Relaxed structures: Fm-3m Ag(100) on P43212 SiO2(100)

15 cells of Ag(100) on 2 of SiO2(100), with [011] along [001]; the film is strained by +4.2% and −0.8% in the plane and −2.3% along its normal. The learned potential PET-MAD placed the film on the substrate, for up to three pairs of terminations. DFT then relaxed up to 6 Å on each side of the interface, with the rest of the substrate held and the rest of the film rigid, and the same atoms of each slab alone.

The interface (Ag90O120Si60), relaxed in r2SCAN+rVV10:
270
Lattice="0 8.595 0 -15.0357 0 0 0 0 43.2" pbc="T T F"
O -13.29 5.461 6.856
O -5.772 5.461 6.856
O -8.188 4.099 7.171
O -0.67 4.099 7.171
O -10.722 3.102 7.295
O -3.204 3.102 7.295
O -8.773 0.838 7.444
O -1.255 0.838 7.444
Si -12.028 2.274 7.684
Si -4.51 2.274 7.684
O -13.435 2.917 7.681
O -5.918 2.917 7.681
Si -14.111 4.5 7.698
Si -6.593 4.5 7.698
Si -9.594 4.102 7.821
Si -2.076 4.102 7.821
O -11.87 0.785 8.093
O -4.353 0.785 8.093
Si -8.252 0.25 8.774
Si -0.734 0.25 8.774
O -10.127 5.172 8.813
O -2.609 5.172 8.813
O -14.2 8.269 8.88
O -6.682 8.269 8.88
O -14.387 4.699 9.291
O -6.869 4.699 9.291
O -11.798 7.124 9.335
O -4.28 7.124 9.335
Si -12.679 8.466 9.264
Si -5.161 8.466 9.264
O -9.128 7.562 9.409
O -1.61 7.562 9.409
Si -10.326 6.573 9.71
Si -2.808 6.573 9.71
O -8.273 1.399 9.966
O -0.755 1.399 9.966
O -12.458 0.732 10.621
O -4.94 0.732 10.621
Si -14.232 4.277 10.834
Si -6.714 4.277 10.834
O -12.939 3.292 11
O -5.421 3.292 11
O -10.457 2.41 11.099
O -2.939 2.41 11.099
Si -8.843 2.159 11.236
Si -1.325 2.159 11.236
O -10.358 6.044 11.228
O -2.84 6.044 11.228
O -8.095 3.594 11.333
O -0.577 3.594 11.333
Si -12.003 2.043 11.455
Si -4.485 2.043 11.455
O -14.03 5.618 11.691
O -6.512 5.618 11.691
O -8.46 1.347 12.565
O -0.942 1.347 12.565
Si -10.635 6.446 12.77
Si -3.117 6.446 12.77
O -12.157 1.724 13.018
O -4.639 1.724 13.018
Si -13.717 6.456 13.029
Si -6.199 6.456 13.029
O -12.167 6.871 13.009
O -4.649 6.871 13.009
O -14.6 7.793 13.071
O -7.082 7.793 13.071
O -9.73 7.718 13.153
O -2.212 7.718 13.153
Si -8.418 0.01 13.447
Si -0.9 0.01 13.447
O -10.253 5.174 13.675
O -2.735 5.174 13.675
O -14.011 5.569 14.341
O -6.494 5.569 14.341
Si -12.177 2.139 14.569
Si -4.659 2.139 14.569
O -13.489 3.026 14.863
O -10.841 2.951 14.945
O -5.971 3.026 14.863
O -3.323 2.951 14.945
O -8.398 0.425 14.998
O -0.88 0.425 14.998
O -8.408 3.872 15.007
O -0.89 3.872 15.007
Si -9.958 4.288 14.987
Si -2.44 4.288 14.987
Si -14.394 4.298 15.246
Si -6.876 4.298 15.246
O -12.219 0.802 15.451
O -4.701 0.802 15.451
O -10.334 5.1 16.324
O -2.817 5.1 16.324
Si -8.159 0 16.529
Si -0.642 0 16.529
O -14.155 4.723 16.777
O -6.638 4.723 16.777
O -11.713 7.248 16.83
O -4.195 7.248 16.83
O -14.146 8.17 16.768
O -6.628 8.17 16.768
Si -12.596 8.585 16.788
Si -5.078 8.585 16.788
O -9.065 7.323 16.912
O -1.547 7.323 16.912
Si -10.376 6.437 17.206
Si -2.858 6.437 17.206
O -8.542 1.272 17.434
O -1.024 1.272 17.434
O -12.301 0.877 18.1
O -4.783 0.877 18.1
Si -14.135 4.307 18.328
Si -6.617 4.307 18.328
O -12.823 3.421 18.622
O -5.306 3.421 18.622
Si -8.837 2.158 18.746
Si -1.319 2.158 18.746
O -7.954 3.495 18.704
O -0.436 3.495 18.704
O -10.387 2.574 18.766
O -2.869 2.574 18.766
O -10.396 6.021 18.757
O -2.878 6.021 18.757
Si -11.918 2.149 19.005
Si -4.401 2.149 19.005
O -14.093 5.644 19.21
O -6.575 5.644 19.21
O -0.903 1.331 20.044
O -8.473 1.35 20.063
Si -10.547 6.383 20.319
Si -3.047 6.376 20.312
O -6.958 7.863 20.413
O -12.165 1.732 20.542
O -4.716 1.722 20.524
Si -6.184 6.455 20.55
O -14.502 7.799 20.541
Si -13.685 6.407 20.592
O -12.097 6.72 20.62
O -4.591 6.707 20.619
O -2.149 7.674 20.626
O -9.624 7.657 20.696
Si -8.312 8.591 20.886
Si -0.835 8.571 20.887
O -10.066 5.11 21.194
O -2.536 5.128 21.203
O -6.681 5.751 21.906
Si -4.62 2.252 22.039
O -14.078 5.65 21.966
Si -12.087 2.197 22.08
O -3.098 2.754 22.255
O -5.686 3.406 22.335
O -8.145 0.51 22.398
O -0.843 0.462 22.413
O -10.621 2.81 22.381
O -13.238 3.253 22.409
Si -2.292 4.127 22.449
Si -9.802 4.191 22.497
O -0.743 3.812 22.677
O -8.254 3.862 22.719
Si -6.754 4.485 22.932
O -12.276 0.882 22.996
O -4.896 1.012 23.025
Si -14.271 4.373 22.973
O -3.994 7.245 23.666
O -2.938 4.797 23.809
O -10.403 4.962 23.824
O -1.391 6.875 23.86
O -9.072 7.235 23.865
Si -0.772 8.403 23.865
Si -7.996 8.469 23.855
O -11.762 7.188 24.048
O -6.5 7.788 24.024
Si -5 8.447 24.119
O -14.228 8.122 24.204
Si -12.662 8.558 24.253
Si -2.843 6.322 24.361
O -14.059 4.621 24.548
O -6.476 4.856 24.456
Si -10.359 6.454 24.462
O -1.542 0.711 24.927
O -8.134 0.968 25.002
Ag -3.528 0.87 26.104
Ag -12.499 3.869 26.207
Ag -6.43 3.683 26.296
Ag -3.415 3.824 26.325
Ag -0.396 3.85 26.251
Ag -6.461 6.513 26.267
Ag -6.263 0.875 26.354
Ag -9.506 3.834 26.436
Ag -12.403 1.024 26.454
Ag -0.363 6.682 26.457
Ag -9.61 0.964 26.565
Ag -0.228 1.05 26.62
Ag -12.399 6.719 26.556
Ag -9.483 6.64 26.722
Ag -3.405 6.634 26.666
Ag -4.878 2.364 28.297
Ag -1.955 2.408 28.303
Ag -10.979 2.435 28.425
Ag -7.868 2.367 28.352
Ag -13.899 2.476 28.431
Ag -7.851 5.184 28.396
Ag -4.984 5.18 28.388
Ag -1.828 5.192 28.382
Ag -13.945 5.255 28.396
Ag -7.835 8.093 28.392
Ag -4.939 8.093 28.393
Ag -1.891 8.161 28.422
Ag -11.035 5.188 28.451
Ag -13.926 8.115 28.468
Ag -10.956 8.161 28.538
Ag -3.412 6.665 30.339
Ag -12.449 0.976 30.432
Ag -9.385 0.963 30.379
Ag -6.397 0.953 30.38
Ag -3.413 0.957 30.367
Ag -0.411 0.982 30.38
Ag -12.451 3.825 30.445
Ag -9.401 3.817 30.384
Ag -6.399 3.779 30.407
Ag -3.412 3.809 30.368
Ag -0.42 3.821 30.408
Ag -12.438 6.681 30.423
Ag -9.398 6.66 30.365
Ag -6.401 6.665 30.404
Ag -0.424 6.678 30.404
Ag -13.933 2.383 32.37
Ag -10.926 2.383 32.37
Ag -7.918 2.383 32.37
Ag -4.911 2.383 32.37
Ag -1.904 2.383 32.37
Ag -13.933 5.248 32.37
Ag -10.926 5.248 32.37
Ag -7.918 5.248 32.37
Ag -4.911 5.248 32.37
Ag -1.904 5.248 32.37
Ag -13.933 8.113 32.37
Ag -10.926 8.113 32.37
Ag -7.918 8.113 32.37
Ag -4.911 8.113 32.37
Ag -1.904 8.113 32.37
Ag -12.431 0.948 34.37
Ag -9.424 0.948 34.37
Ag -6.417 0.948 34.37
Ag -3.41 0.948 34.37
Ag -0.403 0.948 34.37
Ag -12.431 3.813 34.37
Ag -9.424 3.813 34.37
Ag -6.417 3.813 34.37
Ag -3.41 3.813 34.37
Ag -0.403 3.813 34.37
Ag -12.431 6.678 34.37
Ag -9.424 6.678 34.37
Ag -6.417 6.678 34.37
Ag -3.41 6.678 34.37
Ag -0.403 6.678 34.37
Ag -13.937 2.382 36.325
Ag -10.93 2.382 36.325
Ag -7.923 2.382 36.325
Ag -4.915 2.382 36.325
Ag -1.908 2.382 36.325
Ag -13.937 5.247 36.325
Ag -10.93 5.247 36.325
Ag -7.923 5.247 36.325
Ag -4.915 5.247 36.325
Ag -1.908 5.247 36.325
Ag -13.937 8.112 36.325
Ag -10.93 8.112 36.325
Ag -7.923 8.112 36.325
Ag -4.915 8.112 36.325
Ag -1.908 8.112 36.325

The strained slab of Fm-3m Ag(100) alone (Ag90), relaxed in r2SCAN+rVV10:
90
Lattice="0 8.595 0 -15.0357 0 0 0 0 23.04" pbc="T T F"
Ag -12.938 2.279 6.571
Ag -9.93 2.279 6.571
Ag -6.923 2.279 6.571
Ag -3.916 2.279 6.571
Ag -0.909 2.279 6.571
Ag -12.938 5.144 6.571
Ag -9.93 5.144 6.571
Ag -6.923 5.144 6.571
Ag -3.916 5.144 6.571
Ag -0.909 5.144 6.571
Ag -12.938 8.009 6.571
Ag -9.93 8.009 6.571
Ag -6.923 8.009 6.571
Ag -3.916 8.009 6.571
Ag -0.909 8.009 6.571
Ag -14.439 0.845 8.525
Ag -11.432 0.845 8.525
Ag -8.425 0.845 8.525
Ag -5.418 0.845 8.525
Ag -2.411 0.845 8.525
Ag -14.439 3.71 8.525
Ag -11.432 3.71 8.525
Ag -8.425 3.71 8.525
Ag -5.418 3.71 8.525
Ag -2.411 3.71 8.525
Ag -14.439 6.575 8.525
Ag -11.432 6.575 8.525
Ag -8.425 6.575 8.525
Ag -5.418 6.575 8.525
Ag -2.411 6.575 8.525
Ag -12.935 2.278 10.526
Ag -9.928 2.278 10.526
Ag -6.921 2.278 10.526
Ag -3.914 2.278 10.526
Ag -0.906 2.278 10.526
Ag -12.935 5.143 10.526
Ag -9.928 5.143 10.526
Ag -6.921 5.143 10.526
Ag -3.914 5.143 10.526
Ag -0.906 5.143 10.526
Ag -12.935 8.008 10.526
Ag -9.928 8.008 10.526
Ag -6.921 8.008 10.526
Ag -3.914 8.008 10.526
Ag -0.906 8.008 10.526
Ag -14.438 0.846 12.514
Ag -11.431 0.846 12.514
Ag -8.424 0.846 12.514
Ag -5.416 0.846 12.514
Ag -2.409 0.846 12.514
Ag -14.438 3.711 12.514
Ag -11.431 3.711 12.514
Ag -8.424 3.711 12.514
Ag -5.416 3.711 12.514
Ag -2.409 3.711 12.514
Ag -14.438 6.576 12.514
Ag -11.431 6.576 12.514
Ag -8.424 6.576 12.514
Ag -5.416 6.576 12.514
Ag -2.409 6.576 12.514
Ag -12.936 2.276 14.515
Ag -9.929 2.276 14.515
Ag -6.922 2.276 14.515
Ag -3.915 2.276 14.515
Ag -0.908 2.276 14.515
Ag -12.936 5.141 14.515
Ag -9.929 5.141 14.515
Ag -6.922 5.141 14.515
Ag -3.915 5.141 14.515
Ag -0.908 5.141 14.515
Ag -12.936 8.005 14.515
Ag -9.929 8.005 14.515
Ag -6.922 8.005 14.515
Ag -3.915 8.005 14.515
Ag -0.908 8.005 14.515
Ag -14.442 0.845 16.469
Ag -11.435 0.845 16.469
Ag -8.428 0.845 16.469
Ag -5.42 0.845 16.469
Ag -2.413 0.845 16.469
Ag -14.442 3.71 16.469
Ag -11.435 3.71 16.469
Ag -8.428 3.71 16.469
Ag -5.42 3.71 16.469
Ag -2.413 3.71 16.469
Ag -14.442 6.575 16.469
Ag -11.435 6.575 16.469
Ag -8.428 6.575 16.469
Ag -5.42 6.575 16.469
Ag -2.413 6.575 16.469

The interface (Ag90O120Si60), relaxed in r2SCAN+rVV10:
270
Lattice="0 8.595 0 -15.0357 0 0 0 0 43.2" pbc="T T F"
O -9.611 8.326 6.989
O -2.093 8.326 6.989
O -12.152 1.712 7.213
O -4.634 1.712 7.213
O -8.225 2.144 7.397
O -0.707 2.144 7.397
O -14.627 8.173 7.568
O -7.109 8.173 7.568
Si -8.407 0.675 7.775
Si -0.889 0.675 7.775
Si -10.496 7.324 7.81
Si -2.979 7.324 7.81
O -12.065 7.532 7.908
O -4.548 7.532 7.908
O -9.965 5.899 8.187
O -2.448 5.899 8.187
Si -13.585 7.311 8.326
Si -6.067 7.311 8.326
Si -12.041 2.366 8.608
Si -4.523 2.366 8.608
O -10.812 3.443 8.818
O -3.294 3.443 8.818
O -13.795 5.816 8.78
O -6.277 5.816 8.78
O -13.352 3.193 9.164
O -5.834 3.193 9.164
O -8.281 4.186 9.195
O -0.763 4.186 9.195
Si -9.813 4.587 9.213
Si -2.295 4.587 9.213
O -8.826 0.15 9.346
O -1.309 0.15 9.346
Si -14.268 4.413 9.55
Si -6.75 4.413 9.55
O -11.797 1.221 9.822
O -4.279 1.221 9.822
O -13.918 8.314 10.438
O -6.401 8.314 10.438
O -10.207 5.206 10.645
O -2.69 5.206 10.645
Si -8.078 0.003 10.791
Si -0.56 0.003 10.791
Si -12.348 0.225 10.922
Si -4.83 0.225 10.922
O -11.413 7.483 10.953
O -3.895 7.483 10.953
O -14.126 4.816 11.106
O -6.608 4.816 11.106
Si -10.204 6.528 11.546
Si -2.686 6.528 11.546
O -8.752 7.283 11.475
O -1.234 7.283 11.475
O -8.319 1.27 11.749
O -0.801 1.27 11.749
O -12.301 0.877 12.394
O -4.783 0.877 12.394
Si -14.135 4.307 12.621
Si -6.617 4.307 12.621
O -12.823 3.421 12.916
O -5.306 3.421 12.916
Si -8.837 2.158 13.04
Si -1.319 2.158 13.04
O -7.954 3.495 12.998
O -0.436 3.495 12.998
O -10.387 2.574 13.06
O -2.869 2.574 13.06
O -10.396 6.021 13.05
O -2.878 6.021 13.05
Si -11.918 2.149 13.299
Si -4.401 2.149 13.299
O -14.093 5.644 13.504
O -6.575 5.644 13.504
O -8.46 1.347 14.376
O -0.942 1.347 14.376
Si -10.635 6.446 14.582
Si -3.117 6.446 14.582
O -12.157 1.724 14.83
O -4.639 1.724 14.83
Si -13.717 6.456 14.841
Si -6.199 6.456 14.841
O -12.167 6.871 14.821
O -4.649 6.871 14.821
O -14.6 7.793 14.883
O -7.082 7.793 14.883
O -9.73 7.718 14.965
O -2.212 7.718 14.965
Si -8.418 0.01 15.259
Si -0.9 0.01 15.259
O -10.253 5.174 15.487
O -2.735 5.174 15.487
O -14.011 5.569 16.153
O -6.494 5.569 16.153
Si -12.177 2.139 16.38
Si -4.659 2.139 16.38
O -13.489 3.026 16.675
O -5.971 3.026 16.675
O -8.398 0.425 16.809
O -0.88 0.425 16.809
O -10.841 2.951 16.757
O -3.323 2.951 16.757
O -8.408 3.872 16.819
O -0.89 3.872 16.819
Si -9.958 4.288 16.799
Si -2.44 4.288 16.799
Si -14.394 4.298 17.058
Si -6.876 4.298 17.058
O -12.219 0.802 17.263
O -4.701 0.802 17.263
O -10.334 5.1 18.135
O -2.817 5.1 18.135
Si -8.159 0 18.341
Si -0.642 0 18.341
O -14.155 4.723 18.589
O -6.638 4.723 18.589
O -11.713 7.248 18.642
O -4.195 7.248 18.642
O -14.146 8.17 18.58
O -6.628 8.17 18.58
Si -12.596 8.585 18.6
Si -5.078 8.585 18.6
O -9.065 7.323 18.723
O -1.547 7.323 18.723
Si -10.376 6.437 19.018
Si -2.858 6.437 19.018
O -8.542 1.272 19.246
O -1.024 1.272 19.246
O -12.333 0.96 19.837
O -4.801 0.93 19.854
Si -6.649 4.324 20.153
Si -14.173 4.355 20.154
O -2.892 2.657 20.439
Si -1.356 2.186 20.541
O -10.414 2.655 20.456
O -12.855 3.499 20.52
O -7.96 3.473 20.523
O -5.33 3.461 20.497
O -0.459 3.516 20.497
Si -8.883 2.157 20.567
O -10.372 6.058 20.578
O -2.842 6.077 20.588
Si -11.926 2.204 20.759
Si -4.391 2.182 20.762
O -14.207 5.741 20.968
O -6.66 5.699 20.986
O -1.107 1.43 21.929
O -8.694 1.383 21.965
Si -10.757 6.546 22.066
Si -3.201 6.588 22.077
O -12.258 7.128 22.077
O -4.723 7.109 22.101
O -12.1 1.615 22.241
Si -13.785 6.65 22.232
Si -6.259 6.655 22.221
O -4.512 1.595 22.255
O -7.172 7.965 22.267
O -14.703 7.946 22.361
O -9.761 7.665 22.621
O -2.258 7.765 22.603
Si -8.5 0.068 22.909
Si -0.982 0.144 22.906
O -10.73 5.23 23.004
O -3.076 5.307 23.058
O -5.921 3.285 23.566
O -8.436 4.062 23.632
O -13.94 5.755 23.582
O -6.468 5.842 23.614
Si -4.722 2.189 23.727
O -0.89 3.98 23.726
Si -12.181 2.103 23.761
O -13.422 3.179 23.822
O -10.755 2.874 24.073
O -3.302 2.948 24.116
Si -9.983 4.315 24.102
Si -2.441 4.337 24.177
Si -6.932 4.387 24.179
Si -14.417 4.372 24.276
O -0.906 0.554 24.445
O -8.398 0.349 24.488
O -12.338 0.947 24.837
O -5.053 1.14 24.893
Ag -9.907 8.025 26.096
Ag -6.938 7.98 26.092
Ag -0.891 2.124 26.182
Ag -6.912 2.306 26.243
Ag -0.949 7.831 26.209
Ag -12.962 7.913 26.249
Ag -3.947 8.033 26.208
Ag -9.883 2.282 26.312
Ag -0.916 5.02 26.342
Ag -3.754 5.2 26.288
Ag -13.052 5.1 26.394
Ag -10.02 5.205 26.357
Ag -3.828 2.306 26.535
Ag -6.854 5.12 26.484
Ag -13.008 2.27 26.558
Ag -8.402 0.833 28.217
Ag -11.441 6.616 28.25
Ag -8.438 6.633 28.235
Ag -5.386 6.634 28.226
Ag -14.501 0.764 28.302
Ag -11.352 0.803 28.267
Ag -5.478 0.827 28.276
Ag -2.37 0.787 28.29
Ag -14.509 3.641 28.346
Ag -11.412 3.703 28.326
Ag -8.438 3.677 28.289
Ag -5.377 3.712 28.34
Ag -14.478 6.579 28.277
Ag -2.402 6.598 28.278
Ag -2.364 3.667 28.352
Ag -12.923 2.243 30.246
Ag -12.932 5.137 30.247
Ag -9.915 5.155 30.242
Ag -6.928 5.157 30.228
Ag -3.919 2.249 30.267
Ag -0.908 2.24 30.314
Ag -9.916 2.259 30.276
Ag -6.927 2.268 30.268
Ag -0.908 5.135 30.27
Ag -3.917 5.154 30.258
Ag -12.931 7.997 30.268
Ag -9.916 8.003 30.276
Ag -6.927 8.004 30.271
Ag -3.92 8.006 30.276
Ag -0.912 7.978 30.308
Ag -14.438 0.834 32.248
Ag -11.431 0.834 32.248
Ag -8.424 0.834 32.248
Ag -5.417 0.834 32.248
Ag -2.409 0.834 32.248
Ag -14.438 3.699 32.248
Ag -11.431 3.699 32.248
Ag -8.424 3.699 32.248
Ag -5.417 3.699 32.248
Ag -2.409 3.699 32.248
Ag -14.438 6.564 32.248
Ag -11.431 6.564 32.248
Ag -8.424 6.564 32.248
Ag -5.417 6.564 32.248
Ag -2.409 6.564 32.248
Ag -12.937 2.264 34.248
Ag -9.929 2.264 34.248
Ag -6.922 2.264 34.248
Ag -3.915 2.264 34.248
Ag -0.908 2.264 34.248
Ag -12.937 5.129 34.248
Ag -9.929 5.129 34.248
Ag -6.922 5.129 34.248
Ag -3.915 5.129 34.248
Ag -0.908 5.129 34.248
Ag -12.937 7.994 34.248
Ag -9.929 7.994 34.248
Ag -6.922 7.994 34.248
Ag -3.915 7.994 34.248
Ag -0.908 7.994 34.248
Ag -14.442 0.834 36.202
Ag -11.435 0.834 36.202
Ag -8.428 0.834 36.202
Ag -5.421 0.834 36.202
Ag -2.414 0.834 36.202
Ag -14.442 3.699 36.202
Ag -11.435 3.699 36.202
Ag -8.428 3.699 36.202
Ag -5.421 3.699 36.202
Ag -2.414 3.699 36.202
Ag -14.442 6.564 36.202
Ag -11.435 6.564 36.202
Ag -8.428 6.564 36.202
Ag -5.421 6.564 36.202
Ag -2.414 6.564 36.202

The interface (Ag90O120Si60), relaxed in r2SCAN+rVV10:
270
Lattice="0 8.595 0 -15.0357 0 0 0 0 44.8" pbc="T T F"
O -12.672 1.646 6.814
O -5.154 1.646 6.814
O -14.692 5.317 8.102
O -7.174 5.317 8.102
Si -12.381 2.179 8.225
Si -4.863 2.179 8.225
O -11.05 3.268 8.332
O -3.533 3.268 8.332
O -13.544 2.935 9.096
O -6.026 2.935 9.096
Si -14.549 4.215 9.148
Si -7.031 4.215 9.148
Si -9.966 3.917 9.209
Si -2.448 3.917 9.209
O -11.861 1.035 9.351
O -4.343 1.035 9.351
O -8.521 3.356 9.375
O -1.003 3.356 9.375
O -10.403 5.143 10.1
O -2.885 5.143 10.1
O -14.017 8.228 10.257
O -6.5 8.228 10.257
Si -12.452 0.151 10.524
Si -4.934 0.151 10.524
O -14.286 4.811 10.68
O -6.768 4.811 10.68
O -8.956 7.23 10.723
O -1.438 7.23 10.723
O -11.61 7.381 10.697
O -4.092 7.381 10.697
Si -7.95 8.416 10.766
Si -0.432 8.416 10.766
Si -10.375 6.444 11.041
Si -2.857 6.444 11.041
O -8.445 1.172 11.367
O -0.928 1.172 11.367
O -12.498 0.893 11.961
O -4.981 0.893 11.961
Si -14.186 4.33 12.176
Si -6.668 4.33 12.176
O -10.428 2.448 12.49
O -2.91 2.448 12.49
O -12.861 3.454 12.52
O -5.343 3.454 12.52
Si -8.853 2.169 12.632
Si -1.335 2.169 12.632
O -8.015 3.517 12.604
O -0.497 3.517 12.604
O -10.364 6.048 12.591
O -2.846 6.048 12.591
Si -11.994 2.141 12.849
Si -4.476 2.141 12.849
O -14.133 5.67 13.067
O -6.615 5.67 13.067
O -8.46 1.347 13.937
O -0.942 1.347 13.937
Si -10.635 6.446 14.143
Si -3.117 6.446 14.143
O -12.157 1.724 14.391
O -4.639 1.724 14.391
Si -13.717 6.456 14.402
Si -6.199 6.456 14.402
O -12.167 6.871 14.382
O -4.649 6.871 14.382
O -14.6 7.793 14.444
O -7.082 7.793 14.444
O -9.73 7.718 14.525
O -2.212 7.718 14.525
Si -8.418 0.01 14.82
Si -0.9 0.01 14.82
O -10.253 5.174 15.048
O -2.735 5.174 15.048
O -14.011 5.569 15.713
O -6.494 5.569 15.713
Si -12.177 2.139 15.941
Si -4.659 2.139 15.941
O -13.489 3.026 16.236
O -5.971 3.026 16.236
O -10.841 2.951 16.318
O -3.323 2.951 16.318
O -8.398 0.425 16.37
O -0.88 0.425 16.37
O -8.408 3.872 16.38
O -0.89 3.872 16.38
Si -9.958 4.288 16.36
Si -2.44 4.288 16.36
Si -14.394 4.298 16.619
Si -6.876 4.298 16.619
O -12.219 0.802 16.824
O -4.701 0.802 16.824
O -10.334 5.1 17.696
O -2.817 5.1 17.696
Si -8.159 0 17.902
Si -0.642 0 17.902
O -14.155 4.723 18.15
O -6.638 4.723 18.15
O -14.146 8.17 18.14
O -6.628 8.17 18.14
O -11.713 7.248 18.203
O -4.195 7.248 18.203
Si -12.596 8.585 18.161
Si -5.078 8.585 18.161
O -9.065 7.323 18.284
O -1.547 7.323 18.284
Si -10.376 6.437 18.579
Si -2.858 6.437 18.579
O -8.542 1.272 18.807
O -1.024 1.272 18.807
O -12.301 0.877 19.472
O -4.783 0.877 19.472
Si -14.135 4.307 19.7
Si -6.617 4.307 19.7
O -12.823 3.421 19.995
O -5.306 3.421 19.995
Si -8.837 2.158 20.119
Si -1.319 2.158 20.119
O -10.387 2.574 20.139
O -2.869 2.574 20.139
O -7.954 3.495 20.077
O -0.436 3.495 20.077
O -10.396 6.021 20.129
O -2.878 6.021 20.129
Si -11.918 2.149 20.377
Si -4.401 2.149 20.377
O -14.093 5.644 20.583
O -6.575 5.644 20.583
O -0.983 1.288 21.437
O -8.467 1.353 21.439
Si -3.033 6.327 21.695
Si -10.529 6.36 21.695
O -6.948 7.893 21.781
O -12.237 1.699 21.888
O -4.616 1.704 21.91
Si -6.187 6.472 21.929
O -14.473 7.826 21.861
Si -13.684 6.418 21.963
O -12.083 6.663 22.023
O -4.58 6.665 22.02
O -9.625 7.655 22.028
O -2.099 7.574 22.129
Si -0.809 8.545 22.325
Si -8.323 8.591 22.277
O -2.522 4.949 22.357
O -9.985 5.051 22.459
O -14.155 5.68 23.323
O -6.753 5.829 23.294
Si -12.1 2.183 23.424
Si -4.671 2.337 23.397
O -5.739 3.536 23.371
O -10.579 2.712 23.58
O -13.2 3.313 23.736
O -8.243 0.462 23.812
O -3.191 2.847 23.812
Si -9.822 4.117 23.77
Si -2.291 4.185 23.761
O -0.693 0.359 23.875
O -0.754 3.783 23.988
O -8.272 3.858 24.117
Si -6.759 4.488 24.239
Si -14.293 4.381 24.333
O -12.32 0.924 24.396
O -5.178 1.253 24.46
O -2.836 5.215 24.876
O -8.936 6.823 24.939
O -10.623 4.846 24.982
O -3.98 7.669 25.079
Si -8.151 8.238 25.2
Si -0.537 0 25.44
O -11.561 7.261 25.404
O -6.574 7.879 25.462
Si -5.16 0.095 25.584
Si -10.288 6.283 25.644
Si -12.445 0.007 25.723
Si -2.955 6.582 25.704
O -1.469 7.273 25.774
O -14.023 8.083 25.758
O -0.87 1.229 26.391
O -8.825 0.352 26.456
Ag -5.953 4.653 26.583
Ag -14.135 4.599 26.834
O -10.029 6.023 27.215
O -3.511 6.133 27.156
Ag -11.58 1.548 27.66
Ag -5.21 1.559 27.744
Ag -14.356 1.892 27.909
Ag -2.346 1.734 27.987
Ag -8.263 1.825 27.955
Ag -11.489 4.354 27.97
Ag -8.292 4.571 28.027
Ag -5.329 7.366 28.049
Ag -2.115 4.53 28.083
Ag -14.304 7.25 28.084
Ag -8.225 7.437 28.155
Ag -11.454 7.474 28.244
Ag -2.133 7.522 28.373
Ag -6.698 3.14 29.822
Ag -12.87 3.088 29.922
Ag -9.857 3.1 29.897
Ag -3.835 3.14 29.872
Ag -12.877 0.3 30.002
Ag -9.797 0.306 30.003
Ag -6.765 0.3 29.969
Ag -3.836 0.321 30.007
Ag -0.672 0.345 30.048
Ag -0.753 3.139 29.987
Ag -12.834 5.892 30.014
Ag -6.751 5.961 29.979
Ag -0.686 5.938 30.066
Ag -9.806 5.971 30.07
Ag -3.814 5.959 30.053
Ag -8.28 1.719 31.939
Ag -2.272 7.444 31.943
Ag -14.292 1.715 32.002
Ag -11.295 1.698 31.965
Ag -5.308 1.724 31.957
Ag -2.299 1.707 31.976
Ag -14.295 4.535 32.017
Ag -11.303 4.526 31.969
Ag -8.279 4.536 31.952
Ag -5.295 4.537 31.961
Ag -2.283 4.55 31.968
Ag -14.288 7.418 32.008
Ag -11.315 7.431 31.95
Ag -8.283 7.431 31.965
Ag -5.287 7.433 31.972
Ag -12.802 0.262 33.95
Ag -9.795 0.262 33.95
Ag -6.788 0.262 33.95
Ag -3.78 0.262 33.95
Ag -0.773 0.262 33.95
Ag -12.802 3.127 33.95
Ag -9.795 3.127 33.95
Ag -6.788 3.127 33.95
Ag -3.78 3.127 33.95
Ag -0.773 3.127 33.95
Ag -12.802 5.992 33.95
Ag -9.795 5.992 33.95
Ag -6.788 5.992 33.95
Ag -3.78 5.992 33.95
Ag -0.773 5.992 33.95
Ag -14.308 1.692 35.951
Ag -11.3 1.692 35.951
Ag -8.293 1.692 35.951
Ag -5.286 1.692 35.951
Ag -2.279 1.692 35.951
Ag -14.308 4.557 35.951
Ag -11.3 4.557 35.951
Ag -8.293 4.557 35.951
Ag -5.286 4.557 35.951
Ag -2.279 4.557 35.951
Ag -14.308 7.422 35.951
Ag -11.3 7.422 35.951
Ag -8.293 7.422 35.951
Ag -5.286 7.422 35.951
Ag -2.279 7.422 35.951
Ag -12.806 0.262 37.905
Ag -9.799 0.262 37.905
Ag -6.792 0.262 37.905
Ag -3.785 0.262 37.905
Ag -0.777 0.262 37.905
Ag -12.806 3.127 37.905
Ag -9.799 3.127 37.905
Ag -6.792 3.127 37.905
Ag -3.785 3.127 37.905
Ag -0.777 3.127 37.905
Ag -12.806 5.992 37.905
Ag -9.799 5.992 37.905
Ag -6.792 5.992 37.905
Ag -3.785 5.992 37.905
Ag -0.777 5.992 37.905
